Relaxed point defects in CdZn4Te5 (I-4)

Each is one defect in a periodic cell, named by the atoms that it adds and removes. Nearby atoms may have rearranged, and its site needn't be the most stable one. Unless it was free, the lattice is the bulk crystal's, which may come from another functional.

One Te vacancy (Cd5Te24Zn20, charge -3, atomic moments summing to 0.5 μB), loosely relaxed in r2SCAN+rVV10:
49
Lattice="0 9.7406 0 -9.7406 0 0 -4.8703 4.8703 15.4344" pbc="T T T"
Zn -7.686 3.107 0.64
Cd -9.586 1.155 1.181
Te -2.948 3.933 1.389
Te -7.004 5.755 1.364
Te -0.884 7.915 1.508
Te -4.793 9.703 1.489
Zn -7.025 1.307 2.417
Zn -1.049 2.752 2.809
Zn -8.786 6.795 3.02
Zn -2.871 8.729 3.01
Cd -4.973 4.907 3.067
Te -7.659 8.814 4.337
Te -9.784 4.756 4.457
Te -5.977 2.766 4.611
Te -2.117 10.761 4.567
Te -3.834 6.901 4.697
Cd -9.694 9.705 6.031
Zn -7.864 3.876 6.059
Zn -11.628 5.768 6.087
Zn -5.916 7.858 6.055
Zn -4.008 11.646 6.139
Te -6.92 5.877 7.547
Te -2.851 3.82 7.613
Te -10.753 7.691 7.741
Te -4.896 9.706 7.715
Te -8.72 11.742 7.769
Zn -8.764 6.768 9.231
Zn -10.703 2.924 9.265
Cd -4.894 4.881 9.265
Zn -2.935 8.767 9.264
Zn -6.794 10.7 9.277
Te -7.7 8.68 10.715
Te -9.716 4.854 10.803
Te -11.803 10.783 10.753
Te -3.817 6.899 10.904
Te -5.887 12.565 10.914
Zn -7.767 3.977 12.426
Zn -11.651 5.735 12.42
Zn -5.832 7.845 12.445
Cd -9.748 9.707 12.382
Zn -13.667 11.679 12.534
Te -6.643 5.835 13.923
Te -10.753 7.655 13.968
Te -4.76 9.663 13.997
Te -8.695 11.774 13.965
Te -12.73 13.679 13.979
Zn -8.677 6.73 15.31
Zn -6.675 10.786 15.43
Zn -10.76 12.665 15.406

Te in place of one Zn atom (Cd5Te26Zn19, charge +1, atomic moments summing to 0.6 μB), relaxed in r2SCAN+rVV10:
50
Lattice="0 9.7406 0 -9.7406 0 0 -4.8703 4.8703 15.4344" pbc="T T T"
Cd -9.709 0.054 0.007
Zn -7.83 3.909 -0.001
Te -2.858 3.841 1.369
Te -6.903 5.927 1.422
Te -4.83 9.71 1.483
Te -1.045 7.762 1.593
Te -8.695 2.079 1.671
Zn -6.729 0.945 2.987
Zn -1.019 2.994 3.02
Cd -4.81 5.003 3.001
Zn -8.727 6.943 2.986
Zn -2.944 8.81 3.081
Te -10.003 5.109 4.434
Te -5.551 2.736 4.532
Te -7.688 8.787 4.526
Te -1.952 10.782 4.529
Te -3.873 6.976 4.731
Te -8.077 3.396 5.844
Zn -2.031 5.896 6.245
Zn -5.863 7.876 6.174
Cd -9.762 9.636 6.183
Zn -3.747 11.589 6.254
Te -6.903 5.945 7.619
Te -2.83 3.849 7.656
Te -4.847 9.741 7.742
Te -10.799 7.68 7.867
Te -8.828 11.5 8.116
Cd -4.893 4.897 9.267
Zn -8.761 6.78 9.268
Zn -2.952 8.789 9.319
Zn -10.798 3.018 9.391
Zn -6.66 10.666 9.397
Te -7.685 8.677 10.748
Te -9.723 4.899 10.838
Te -11.803 10.779 10.774
Te -3.845 6.91 10.909
Te -5.872 12.613 10.929
Zn -7.823 3.902 12.367
Zn -11.664 5.854 12.352
Zn -5.817 7.819 12.388
Cd -9.739 9.73 12.356
Zn -13.652 11.677 12.407
Te -6.883 5.894 13.802
Te -12.567 13.609 13.811
Te -4.866 9.747 13.908
Te -10.788 7.71 13.983
Te -8.69 11.761 13.963
Zn -8.784 6.769 15.377
Zn -6.767 10.728 15.422
Zn -10.684 12.688 15.38
